Relaxed crystal structures

MgW2CoP4 (P-6m2), relaxed in r2SCAN+rVV10:
{"group": "P-6m2", "cell": {"a": 3.308, "c": 12.334}, "sites": [["Mg", "1a", 0, 0, 0], ["W", "2g", 0, 0, 0.2775], ["Co", "1b", 0, 0, 0.5], ["P", "2h", "1/3", "2/3", 0.1524], ["P", "2h", "1/3", "2/3", 0.402]]}

MgW2CoP4 (R-3m), relaxed in r2SCAN+rVV10:
{"group": "R-3m", "cell": {"a": 3.327, "c": 36.44}, "sites": [["Co", "3a", 0, 0, 0], ["Mg", "3b", 0, 0, 0.5], ["W", "6c", 0, 0, 0.0746], ["P", "6c", 0, 0, 0.3008], ["P", "6c", 0, 0, 0.2164]]}

MgW2CoP4 (P-3m1), relaxed in r2SCAN+rVV10:
{"group": "P-3m1", "cell": {"a": 3.343, "c": 12.017}, "sites": [["Co", "1a", 0, 0, 0], ["Mg", "1b", 0, 0, 0.5], ["W", "2c", 0, 0, 0.2258], ["P", "2d", "1/3", "2/3", 0.0973], ["P", "2d", "1/3", "2/3", 0.3517]]}

MgW2CoP4 (Pnnm), relaxed in r2SCAN+rVV10:
{"group": "Pnnm", "cell": {"a": 5.828, "b": 12.204, "c": 3.365}, "sites": [["Co", "2a", 0, 0, 0], ["Mg", "2c", 0, 0.5, 0], ["W", "4g", 0.0003, 0.2529, 0], ["P", "4g", 0.3211, 0.1281, 0], ["P", "4g", 0.3465, 0.3734, 0]]}

MgW2CoP4 (P21/m), relaxed in r2SCAN+rVV10:
{"group": "P2_1/m", "cell": {"a": 11.657, "b": 3.296, "c": 6.071, "beta": 89.54}, "sites": [["Co", "2e", 0.0027, 0.25, 0.2127], ["Mg", "2e", 0.5121, 0.25, 0.2176], ["W", "2e", 0.2268, 0.75, 0.7031], ["W", "2e", 0.2321, 0.25, 0.3144], ["P", "2e", 0.0818, 0.25, 0.5885], ["P", "2e", 0.1252, 0.75, 0.0722], ["P", "2e", 0.3287, 0.25, 0.9424], ["P", "2e", 0.3742, 0.75, 0.4135]]}

MgW2CoP4 (P3m1), relaxed in r2SCAN+rVV10:
{"group": "P3m1", "cell": {"a": 3.32, "c": 12.171}, "sites": [["Co", "1a", 0, 0, 0], ["W", "1a", 0, 0, 0.2264], ["W", "1a", 0, 0, 0.4838], ["Mg", "1a", 0, 0, 0.7584], ["P", "1b", "1/3", "2/3", 0.0993], ["P", "1b", "1/3", "2/3", 0.356], ["P", "1b", "1/3", "2/3", 0.6086], ["P", "1c", "2/3", "1/3", 0.9065]]}

MgW2CoP4 (P-6m2), relaxed in r2SCAN+rVV10:
{"group": "P-6m2", "cell": {"a": 3.334, "c": 24.129}, "sites": [["W", "1a", 0, 0, 0], ["W", "1b", 0, 0, 0.5], ["W", "2g", 0, 0, 0.2268], ["Co", "2g", 0, 0, 0.1143], ["Mg", "2g", 0, 0, 0.3637], ["P", "2h", "1/3", "2/3", 0.0649], ["P", "2i", "2/3", "1/3", 0.1633], ["P", "2i", "2/3", "1/3", 0.2897], ["P", "2h", "1/3", "2/3", 0.4373]]}

MgW2CoP4 (P-6m2), relaxed in r2SCAN+rVV10:
{"group": "P-6m2", "cell": {"a": 3.327, "c": 120.994}, "sites": [["W", "1a", 0, 0, 0], ["W", "1b", 0, 0, 0.5], ["W", "2g", 0, 0, 0.0456], ["W", "2g", 0, 0, 0.0912], ["W", "2g", 0, 0, 0.1368], ["W", "2g", 0, 0, 0.1824], ["W", "2g", 0, 0, 0.2277], ["W", "2g", 0, 0, 0.2822], ["W", "2g", 0, 0, 0.3367], ["W", "2g", 0, 0, 0.3911], ["W", "2g", 0, 0, 0.4456], ["Co", "2g", 0, 0, 0.0228], ["Co", "2g", 0, 0, 0.0684], ["Co", "2g", 0, 0, 0.114], ["Co", "2g", 0, 0, 0.1596], ["Co", "2g", 0, 0, 0.2052], ["Mg", "2g", 0, 0, 0.255], ["Mg", "2g", 0, 0, 0.3094], ["Mg", "2g", 0, 0, 0.3639], ["Mg", "2g", 0, 0, 0.4183], ["Mg", "2g", 0, 0, 0.4728], ["P", "2h", "1/3", "2/3", 0.0129], ["P", "2h", "1/3", "2/3", 0.0783], ["P", "2h", "1/3", "2/3", 0.1041], ["P", "2h", "1/3", "2/3", 0.1695], ["P", "2h", "1/3", "2/3", 0.1954], ["P", "2h", "1/3", "2/3", 0.2697], ["P", "2h", "1/3", "2/3", 0.2947], ["P", "2h", "1/3", "2/3", 0.3786], ["P", "2h", "1/3", "2/3", 0.4036], ["P", "2h", "1/3", "2/3", 0.4875], ["P", "2i", "2/3", "1/3", 0.0327], ["P", "2i", "2/3", "1/3", 0.0585], ["P", "2i", "2/3", "1/3", 0.1239], ["P", "2i", "2/3", "1/3", 0.1497], ["P", "2i", "2/3", "1/3", 0.2149], ["P", "2i", "2/3", "1/3", 0.2402], ["P", "2i", "2/3", "1/3", 0.3242], ["P", "2i", "2/3", "1/3", 0.3492], ["P", "2i", "2/3", "1/3", 0.433], ["P", "2i", "2/3", "1/3", 0.4581]]}

MgW2CoP4 (R3m), relaxed in r2SCAN+rVV10:
{"group": "R3m", "cell": {"a": 3.331, "c": 37.914}, "sites": [["Co", "3a", 0, 0, 0], ["W", "3a", 0, 0, 0.0713], ["W", "3a", 0, 0, 0.9279], ["Mg", "3a", 0, 0, 0.1562], ["P", "3a", 0, 0, 0.697], ["P", "3a", 0, 0, 0.7781], ["P", "3a", 0, 0, 0.2212], ["P", "3a", 0, 0, 0.3018]]}

MgW2CoP4 (P63/mmc), relaxed in r2SCAN+rVV10:
{"group": "P6_3/mmc", "cell": {"a": 3.338, "c": 24.103}, "sites": [["Mg", "2a", 0, 0, 0], ["Co", "2b", 0, 0, 0.25], ["W", "4e", 0, 0, 0.1368], ["P", "4f", "1/3", "2/3", 0.0739], ["P", "4f", "1/3", "2/3", 0.2001]]}
